Relaxed structures: R-3m PdCoO2(0001) on Fm-3m HfB12(110)

11 cells of PdCoO2(0001) on 2 of HfB12(110), with [41-50] along [001]; the film is strained by +4.0% and −2.5% in the plane and −0.1% along its normal. The learned potential PET-MAD placed the film on the substrate, for up to three pairs of terminations. DFT then relaxed up to 6 Å on each side of the interface, with the rest of the substrate held and the rest of the film rigid, and the same atoms of each slab alone.

The strained slab of R-3m PdCoO2(0001) alone (22 Co, 44 O and 22 Pd atoms), relaxed in r2SCAN+rVV10:
88
Lattice="0 7.3636 0 -10.4137 0 0 0 0 23.04" pbc="T T F"
Pd -3.732 0.373 6.65
Pd -0.892 1.043 6.651
Pd -8.465 1.712 6.651
Pd -5.625 2.381 6.65
Pd -2.785 3.051 6.65
Pd -10.359 3.72 6.651
Pd -7.519 4.39 6.65
Pd -4.678 5.059 6.65
Pd -1.839 5.729 6.65
Pd -9.412 6.398 6.651
Pd -6.572 7.067 6.65
O -3.75 0.325 8.683
O -0.909 0.993 8.685
O -8.483 1.663 8.684
O -5.643 2.333 8.684
O -2.803 3.002 8.684
O -10.376 3.672 8.684
O -7.536 4.341 8.684
O -4.696 5.01 8.684
O -1.856 5.68 8.684
O -9.43 6.349 8.684
O -6.589 7.019 8.684
Co -9.738 0.573 9.636
Co -6.898 1.242 9.635
Co -4.058 1.911 9.635
Co -1.218 2.581 9.635
Co -8.791 3.251 9.636
Co -5.951 3.92 9.635
Co -3.111 4.589 9.635
Co -0.271 5.259 9.636
Co -7.844 5.928 9.635
Co -5.004 6.598 9.635
Co -2.165 7.267 9.635
O -8.152 0.153 10.59
O -5.313 0.822 10.59
O -2.473 1.491 10.59
O -10.046 2.161 10.59
O -7.206 2.83 10.59
O -4.366 3.5 10.59
O -1.526 4.169 10.59
O -9.1 4.839 10.59
O -6.259 5.508 10.59
O -3.419 6.177 10.591
O -0.58 6.847 10.59
Pd -8.158 0.144 12.587
Pd -5.317 0.814 12.587
Pd -2.477 1.483 12.587
Pd -10.051 2.152 12.587
Pd -7.211 2.822 12.587
Pd -4.371 3.491 12.587
Pd -1.531 4.161 12.587
Pd -9.104 4.83 12.587
Pd -6.264 5.5 12.587
Pd -3.424 6.169 12.587
Pd -0.584 6.838 12.587
O -8.164 0.135 14.553
O -5.323 0.805 14.553
O -2.483 1.474 14.553
O -10.057 2.143 14.553
O -7.217 2.813 14.553
O -4.377 3.482 14.553
O -1.537 4.152 14.553
O -9.11 4.821 14.553
O -6.27 5.49 14.553
O -3.43 6.16 14.553
O -0.59 6.829 14.553
Co -3.737 0.387 15.531
Co -0.897 1.057 15.531
Co -8.471 1.726 15.531
Co -5.63 2.396 15.531
Co -2.79 3.065 15.531
Co -10.364 3.734 15.531
Co -7.524 4.404 15.531
Co -4.684 5.073 15.531
Co -1.844 5.743 15.531
Co -9.417 6.412 15.531
Co -6.577 7.082 15.531
O -9.729 0.629 16.392
O -6.889 1.298 16.392
O -4.049 1.968 16.392
O -1.208 2.637 16.392
O -8.782 3.306 16.392
O -5.942 3.976 16.392
O -3.102 4.645 16.392
O -0.262 5.315 16.392
O -7.835 5.984 16.392
O -4.995 6.653 16.392
O -2.155 7.323 16.392

The interface (96 B, 22 Co, 8 Hf, 44 O and 22 Pd atoms), relaxed in r2SCAN+rVV10:
192
Lattice="0 7.3636 0 -10.4137 0 0 0 0 34.56" pbc="T T F"
B -6.364 2.258 6.662
B -1.158 2.258 6.662
B -6.366 5.118 6.667
B -1.159 5.118 6.667
B -5.714 3.687 6.917
B -0.507 3.687 6.917
B -7.119 0.945 7.227
B -1.912 0.945 7.227
B -7.129 6.425 7.231
B -1.922 6.425 7.231
B -5.829 0 8.028
B -0.623 0 8.028
B -9.322 0.001 8.152
B -4.115 0.001 8.152
Hf -7.63 3.685 8.362
Hf -2.424 3.685 8.362
B -8.444 1.356 8.595
B -3.237 1.356 8.595
B -5.244 3.684 8.634
B -0.037 3.684 8.634
B -8.443 6.011 8.598
B -3.236 6.011 8.598
B -6.789 1.178 8.949
B -1.582 1.178 8.949
B -6.79 6.188 8.949
B -1.583 6.188 8.949
B -9.39 2.576 9.512
B -4.183 2.576 9.512
B -9.389 4.787 9.511
B -4.182 4.787 9.511
B -7.99 0.002 9.677
B -2.783 0.002 9.677
B -5.957 2.408 9.724
B -0.75 2.408 9.724
B -5.958 4.958 9.721
B -0.751 4.958 9.721
B -8.563 3.682 10.62
B -6.881 3.684 10.618
B -3.356 3.682 10.62
B -1.674 3.684 10.618
Hf -5.314 0.002 10.748
Hf -0.107 0.002 10.748
B -7.873 0 11.369
B -2.666 0 11.369
B -9.517 2.409 11.368
B -4.311 2.409 11.368
B -9.516 4.954 11.368
B -4.309 4.954 11.368
B -6.05 2.417 11.468
B -0.844 2.417 11.468
B -6.05 4.946 11.467
B -0.843 4.946 11.467
B -6.946 1.238 12.246
B -1.741 1.232 12.224
B -3.526 6.137 12.235
B -1.75 6.119 12.238
B -3.513 1.246 12.264
B -8.72 1.259 12.287
B -10.299 3.685 12.335
B -5.167 3.674 12.336
B -8.72 6.105 12.286
B -6.938 6.132 12.261
Hf -7.634 3.692 12.977
Hf -2.631 3.666 13.002
B -9.631 7.362 13.118
B -6.085 0.021 13.159
B -4.405 0 13.157
B -0.899 7.361 13.162
B -7.005 1.277 14.047
B -1.79 1.331 13.984
B -5.212 3.646 14.036
B -10.189 3.694 14.045
B -1.76 6.044 14.006
B -3.495 6.13 14.025
B -8.789 1.164 14.099
B -3.533 1.24 14.055
B -6.951 6.125 14.069
B -8.762 6.189 14.101
B -0.986 2.589 14.794
B -0.974 4.78 14.838
B -4.236 4.855 14.806
B -2.542 0 14.925
B -7.814 0.009 14.99
B -9.695 2.3 15.026
B -6.153 2.425 14.963
B -4.381 2.372 14.983
B -6.021 4.988 14.953
B -9.703 5.076 15.045
B -8.719 3.721 15.345
Hf -5.262 0.047 15.476
Hf -0.107 7.352 15.474
B -7.064 3.83 15.742
B -3.459 3.607 16.002
B -1.763 3.649 16.028
B -0.604 2.263 16.436
B -4.45 5.079 16.399
B -0.658 5.053 16.518
B -2.379 7.328 16.623
B -7.947 0.044 16.652
B -4.317 2.149 16.698
B -6.716 2.4 16.696
B -9.259 2.713 16.655
B -9.238 4.616 16.735
B -6.198 5.234 16.716
Pd -9.37 6.392 17.903
Pd -3.847 0.382 17.97
Pd -1.016 1.007 18.015
Pd -8.259 1.604 18.039
Pd -0.201 3.602 18.031
Pd -7.475 4.236 17.996
Pd -1.841 5.844 18.011
Pd -2.976 3.088 18.078
Pd -6.591 6.846 18.087
Pd -5.59 2.301 18.3
Pd -4.77 4.986 18.301
O -3.782 0.26 20.213
O -0.937 0.929 20.172
O -8.492 1.591 20.196
O -2.812 2.954 20.218
O -10.401 3.608 20.182
O -7.564 4.271 20.204
O -1.894 5.611 20.197
O -9.451 6.281 20.183
O -6.604 6.966 20.234
O -5.664 2.275 20.334
O -4.706 4.958 20.311
Co -9.761 0.5 21.146
Co -6.929 1.175 21.21
Co -4.065 1.847 21.207
Co -1.231 2.516 21.16
Co -8.819 3.187 21.159
Co -5.983 3.863 21.229
Co -3.113 4.527 21.202
Co -0.287 5.2 21.155
Co -7.878 5.864 21.163
Co -5.021 6.549 21.208
Co -2.184 7.203 21.16
O -8.194 0.08 22.125
O -2.471 1.426 22.124
O -10.065 2.091 22.114
O -7.252 2.771 22.141
O -1.526 4.101 22.125
O -9.127 4.772 22.116
O -6.296 5.462 22.143
O -3.424 6.126 22.14
O -0.598 6.784 22.113
O -5.33 0.764 22.151
O -4.377 3.437 22.155
Pd -8.177 0.083 24.12
Pd -5.337 0.752 24.12
Pd -2.497 1.422 24.12
Pd -10.071 2.091 24.12
Pd -7.231 2.76 24.12
Pd -4.391 3.43 24.12
Pd -1.55 4.099 24.12
Pd -9.124 4.769 24.12
Pd -6.284 5.438 24.12
Pd -3.444 6.108 24.12
Pd -0.604 6.777 24.12
O -8.183 0.074 26.086
O -5.343 0.743 26.086
O -2.503 1.412 26.086
O -10.077 2.082 26.086
O -7.236 2.751 26.086
O -4.396 3.421 26.086
O -1.556 4.09 26.086
O -9.13 4.76 26.086
O -6.29 5.429 26.086
O -3.45 6.098 26.086
O -0.61 6.768 26.086
Co -3.757 0.326 27.064
Co -0.917 0.995 27.064
Co -8.49 1.665 27.064
Co -5.65 2.334 27.064
Co -2.81 3.003 27.064
Co -10.384 3.673 27.064
Co -7.544 4.342 27.064
Co -4.704 5.012 27.064
Co -1.863 5.681 27.064
Co -9.437 6.351 27.064
Co -6.597 7.02 27.064
O -9.748 0.567 27.925
O -6.908 1.237 27.925
O -4.068 1.906 27.925
O -1.228 2.575 27.925
O -8.802 3.245 27.925
O -5.962 3.914 27.925
O -3.122 4.584 27.925
O -0.281 5.253 27.925
O -7.855 5.923 27.925
O -5.015 6.592 27.925
O -2.175 7.261 27.925

The interface (96 B, 22 Co, 8 Hf, 44 O and 22 Pd atoms), relaxed in r2SCAN+rVV10:
192
Lattice="0 7.3636 0 -10.4137 0 0 0 0 33.6" pbc="T T F"
B -8.672 3.676 6.553
B -6.93 3.676 6.553
B -3.465 3.676 6.553
B -1.723 3.676 6.553
Hf -10.405 7.362 6.585
Hf -5.198 7.362 6.585
B -9.578 2.297 6.828
B -6.032 2.289 6.825
B -4.372 2.297 6.828
B -0.825 2.289 6.825
B -9.576 5.055 6.847
B -6.033 5.064 6.84
B -4.369 5.055 6.847
B -0.826 5.064 6.84
B -7.818 0.001 6.933
B -2.611 0.001 6.933
B -5.214 3.675 7.701
B -0.007 3.675 7.701
B -8.696 1.183 7.795
B -6.915 1.168 7.789
B -3.489 1.183 7.795
B -1.708 1.168 7.789
B -8.696 6.181 7.799
B -6.914 6.196 7.792
B -3.489 6.181 7.799
B -1.707 6.196 7.792
B -9.569 0.002 8.825
B -6.044 0.002 8.827
B -4.362 0.002 8.825
B -0.837 0.002 8.827
Hf -7.808 3.687 8.947
Hf -2.601 3.687 8.947
B -5.207 3.682 9.45
B -0.001 3.682 9.45
B -8.68 1.29 9.585
B -6.938 1.29 9.581
B -3.473 1.29 9.585
B -1.732 1.29 9.581
B -8.678 6.077 9.586
B -6.938 6.078 9.584
B -3.471 6.077 9.586
B -1.731 6.078 9.584
B -9.531 2.461 10.406
B -6.087 2.459 10.406
B -4.325 2.461 10.406
B -0.88 2.459 10.406
B -9.532 4.905 10.405
B -6.088 4.905 10.405
B -4.325 4.905 10.405
B -0.881 4.905 10.405
B -7.808 0.002 10.459
B -2.601 0.002 10.459
Hf -0.061 0.005 11.098
Hf -5.155 7.355 11.134
B -8.612 3.7 11.318
B -6.931 3.685 11.349
B -3.451 3.676 11.348
B -1.765 3.685 11.336
B -6.062 2.332 12.108
B -4.324 2.336 12.118
B -6.066 5.039 12.117
B -4.324 5.014 12.114
B -2.413 7.344 12.198
B -8.125 0.008 12.261
B -0.89 2.433 12.261
B -0.901 4.921 12.285
B -9.463 2.61 12.37
B -9.491 4.772 12.406
B -6.823 1.029 12.896
B -3.554 1.07 12.938
B -5.189 3.679 12.886
B -6.847 6.332 12.93
B -3.553 6.262 12.935
B -1.826 1.327 13.173
B -1.841 6.005 13.234
B -8.509 1.443 13.279
B -0.15 3.66 13.261
B -8.551 5.981 13.342
Hf -2.794 3.627 13.665
Hf -7.491 3.722 13.69
B -0.823 0.033 13.761
B -9.521 0.061 13.75
B -6.042 0.003 14.166
B -4.324 7.307 14.184
B -5.178 3.698 14.516
B -7.021 1.444 14.562
B -3.405 1.374 14.636
B -3.273 5.895 14.623
B -7.068 5.994 14.633
B -1.684 0.948 15.013
B -0.155 3.676 15.021
B -1.582 6.422 15.024
B -8.692 1.06 15.061
B -8.734 6.575 15.098
B -6.136 2.654 15.444
B -7.256 0.072 15.54
B -4.307 2.6 15.502
B -4.189 4.657 15.493
B -6.058 4.803 15.485
B -3.086 7.34 15.548
B -9.269 2.705 15.749
B -0.42 5.337 15.758
B -1.267 2.429 15.868
B -9.33 4.47 15.93
Pd -7.513 3.932 16.846
Pd -3.035 3.128 17.13
Pd -9.41 6.165 17.137
Pd -1.159 0.931 17.297
Pd -8.791 1.48 17.335
Pd -5.54 2.188 17.349
Pd -0.305 3.51 17.346
Pd -4.999 5.074 17.344
Pd -1.886 5.688 17.285
Pd -3.775 0.172 17.403
Pd -6.756 7.139 17.414
O -9.566 6.25 19.338
O -1.066 0.896 19.378
O -8.64 1.542 19.384
O -5.792 2.218 19.418
O -2.944 2.921 19.365
O -0.111 3.572 19.395
O -7.689 4.232 19.358
O -4.862 4.949 19.424
O -2.017 5.589 19.372
O -3.937 0.23 19.486
O -6.716 6.908 19.486
Co -9.889 0.466 20.333
Co -1.373 2.484 20.344
Co -8.931 3.153 20.333
Co -6.115 3.822 20.348
Co -3.261 4.494 20.341
Co -0.418 5.166 20.328
Co -8 5.812 20.344
Co -7.049 1.135 20.377
Co -4.212 1.825 20.378
Co -5.16 6.498 20.423
Co -2.324 7.172 20.359
O -8.319 0.043 21.307
O -5.47 0.743 21.337
O -2.614 1.402 21.308
O -10.198 2.053 21.298
O -7.365 2.74 21.3
O -4.513 3.422 21.307
O -1.673 4.074 21.293
O -9.261 4.73 21.288
O -6.434 5.387 21.321
O -3.547 6.072 21.322
O -0.721 6.744 21.29
Pd -8.31 0.044 23.296
Pd -5.47 0.714 23.296
Pd -2.63 1.383 23.296
Pd -10.203 2.053 23.296
Pd -7.363 2.722 23.296
Pd -4.523 3.391 23.296
Pd -1.683 4.061 23.296
Pd -9.257 4.73 23.296
Pd -6.416 5.4 23.296
Pd -3.576 6.069 23.296
Pd -0.736 6.738 23.296
O -8.316 0.035 25.262
O -5.476 0.705 25.262
O -2.635 1.374 25.262
O -10.209 2.043 25.262
O -7.369 2.713 25.262
O -4.529 3.382 25.262
O -1.689 4.052 25.262
O -9.262 4.721 25.262
O -6.422 5.39 25.262
O -3.582 6.06 25.262
O -0.742 6.729 25.262
Co -3.889 0.287 26.24
Co -1.049 0.957 26.24
Co -8.623 1.626 26.24
Co -5.783 2.296 26.24
Co -2.943 2.965 26.24
Co -0.103 3.634 26.24
Co -7.676 4.304 26.24
Co -4.836 4.973 26.24
Co -1.996 5.643 26.24
Co -9.569 6.312 26.24
Co -6.729 6.982 26.24
O -9.881 0.529 27.101
O -7.041 1.198 27.101
O -4.201 1.868 27.101
O -1.361 2.537 27.101
O -8.934 3.206 27.101
O -6.094 3.876 27.101
O -3.254 4.545 27.101
O -0.414 5.215 27.101
O -7.988 5.884 27.101
O -5.147 6.553 27.101
O -2.307 7.223 27.101
